Relaxed surfaces of Zr3AuO (Cmcm)

Miller indices refer to the conventional cell with roughly a = 3.4 Å, b = 11.5 Å, c = 9.0 Å. A slab's termination, or an adsorbate's site, needn't be the most stable one. Unless it was free, the lattice is the bulk crystal's, which may come from another functional.

A (130) slab (10 Au, 10 O and 30 Zr atoms), relaxed in r2SCAN:
50
Lattice="7.6435 0 0 0 9.0282 0 0 0 26.4706" pbc="T T F"
Au 2.093 6.771 7.655
Zr 7.571 4.863 7.983
Zr 4.923 6.771 7.991
Zr 7.571 8.679 7.983
O 5.419 0.013 8.134
O 5.419 4.501 8.134
Zr 3.26 0.487 8.514
Au 1.072 2.257 8.53
Zr 3.26 4.027 8.514
Zr 5.817 2.257 8.814
Au 7.526 6.771 9.932
Zr 2.723 6.771 10.336
Zr 5.335 4.971 10.473
Zr 5.335 8.571 10.473
O 3.059 0.027 10.681
O 3.059 4.487 10.681
Zr 0.783 0.479 10.925
Zr 0.783 4.035 10.925
Zr 3.451 2.257 11.046
Au 6.286 2.257 11.565
Au 5.011 6.771 12.659
Zr 0.316 6.771 12.787
Zr 2.93 4.859 12.906
Zr 2.93 8.684 12.906
O 0.749 0 13.235
O 0.749 4.514 13.235
Zr 6.21 0.345 13.564
Zr 6.21 4.169 13.564
Zr 1.182 2.257 13.684
Au 4.13 2.257 13.811
Au 2.855 6.771 14.906
Zr 5.69 6.771 15.424
Zr 0.714 4.993 15.546
Zr 0.714 8.549 15.546
O 6.082 4.541 15.79
O 6.082 9.002 15.79
Zr 3.806 0.457 15.998
Zr 3.806 4.057 15.998
Zr 6.417 2.257 16.134
Au 1.614 2.257 16.539
Zr 3.324 6.771 17.657
Au 0.425 6.771 17.941
Zr 5.881 5.001 17.957
Zr 5.881 8.541 17.957
O 3.721 4.527 18.336
O 3.721 9.015 18.336
Zr 1.57 0.349 18.488
Zr 4.218 2.257 18.48
Zr 1.57 4.165 18.488
Au 7.047 2.257 18.816

A (130) slab with Au2 beyond the crystal's formula (10 Au, 8 O and 24 Zr atoms), relaxed in r2SCAN:
42
Lattice="7.6435 0 0 0 9.0282 0 0 0 26.3496" pbc="T T F"
Au 6.716 2.257 7.674
Au 5.134 6.771 8.843
Zr 2.983 4.918 9.219
Zr 0.29 6.771 9.221
Zr 2.983 8.625 9.219
O 0.834 4.562 9.39
O 0.834 8.98 9.39
Zr 6.198 0.466 9.742
Zr 6.198 4.048 9.742
Zr 1.086 2.257 9.813
Au 3.95 2.257 9.788
Au 2.839 6.771 11.196
Zr 5.724 6.771 11.568
Zr 0.674 4.945 11.682
Zr 0.674 8.598 11.682
O 6.115 0.033 11.941
O 6.115 4.481 11.941
Zr 3.907 0.439 12.144
Zr 3.907 4.075 12.144
Zr 6.569 2.257 12.357
Au 1.794 2.257 12.529
Au 0.452 6.771 13.821
Zr 3.32 6.771 13.992
Zr 5.982 4.953 14.206
Zr 5.982 8.589 14.206
O 3.775 4.548 14.408
O 3.775 8.995 14.408
Zr 1.572 0.431 14.668
Zr 1.572 4.084 14.668
Zr 4.166 2.257 14.782
Au 7.05 2.257 15.154
Zr 1.16 6.771 16.536
Zr 3.692 4.98 16.608
Au 5.939 6.771 16.561
Zr 3.692 8.562 16.608
O 1.412 0.048 16.959
O 1.412 4.466 16.959
Zr 6.907 0.403 17.131
Zr 1.956 2.257 17.129
Zr 6.907 4.111 17.131
Au 4.756 2.257 17.506
Au 3.174 6.771 18.675

A (130) slab with Au2Zr6 beyond the crystal's formula (10 Au, 8 O and 30 Zr atoms), relaxed in r2SCAN:
48
Lattice="7.6435 0 0 0 9.0282 0 0 0 26.4706" pbc="T T F"
Au 2.057 6.787 7.644
Zr 7.556 4.835 7.979
Zr 4.87 6.7 7.975
Zr 7.572 8.672 7.964
O 5.411 4.485 8.135
Zr 3.172 0.464 8.488
Au 1.051 2.283 8.535
Zr 3.239 4.043 8.523
Zr 5.806 2.265 8.846
Au 7.517 6.761 9.918
Zr 2.72 6.781 10.338
Zr 5.346 8.557 10.447
Zr 5.323 4.968 10.472
O 3.062 0.022 10.681
O 3.049 4.482 10.693
Zr 0.794 0.472 10.887
Zr 0.787 4.041 10.938
Zr 3.472 2.235 11.033
Au 6.303 2.253 11.579
Au 5.011 6.777 12.662
Zr 0.316 6.777 12.787
Zr 2.934 4.855 12.899
Zr 2.918 8.678 12.906
O 0.749 0 13.235
O 0.749 4.514 13.235
Zr 6.223 0.35 13.565
Zr 6.206 4.174 13.571
Zr 1.181 2.251 13.684
Au 4.129 2.251 13.809
Au 2.838 6.775 14.892
Zr 5.669 6.793 15.437
Zr 0.71 4.987 15.533
Zr 0.703 8.556 15.583
O 6.092 4.547 15.778
O 6.079 9.007 15.789
Zr 3.795 0.472 16.024
Zr 3.817 4.06 15.999
Zr 6.421 2.247 16.133
Au 1.623 2.268 16.553
Zr 3.335 6.763 17.625
Zr 5.902 4.986 17.947
Au 0.446 6.745 17.935
Zr 5.969 8.564 17.983
O 3.729 4.543 18.336
Zr 1.569 0.356 18.506
Zr 4.271 2.329 18.496
Zr 1.585 4.193 18.491
Au 7.084 2.241 18.826
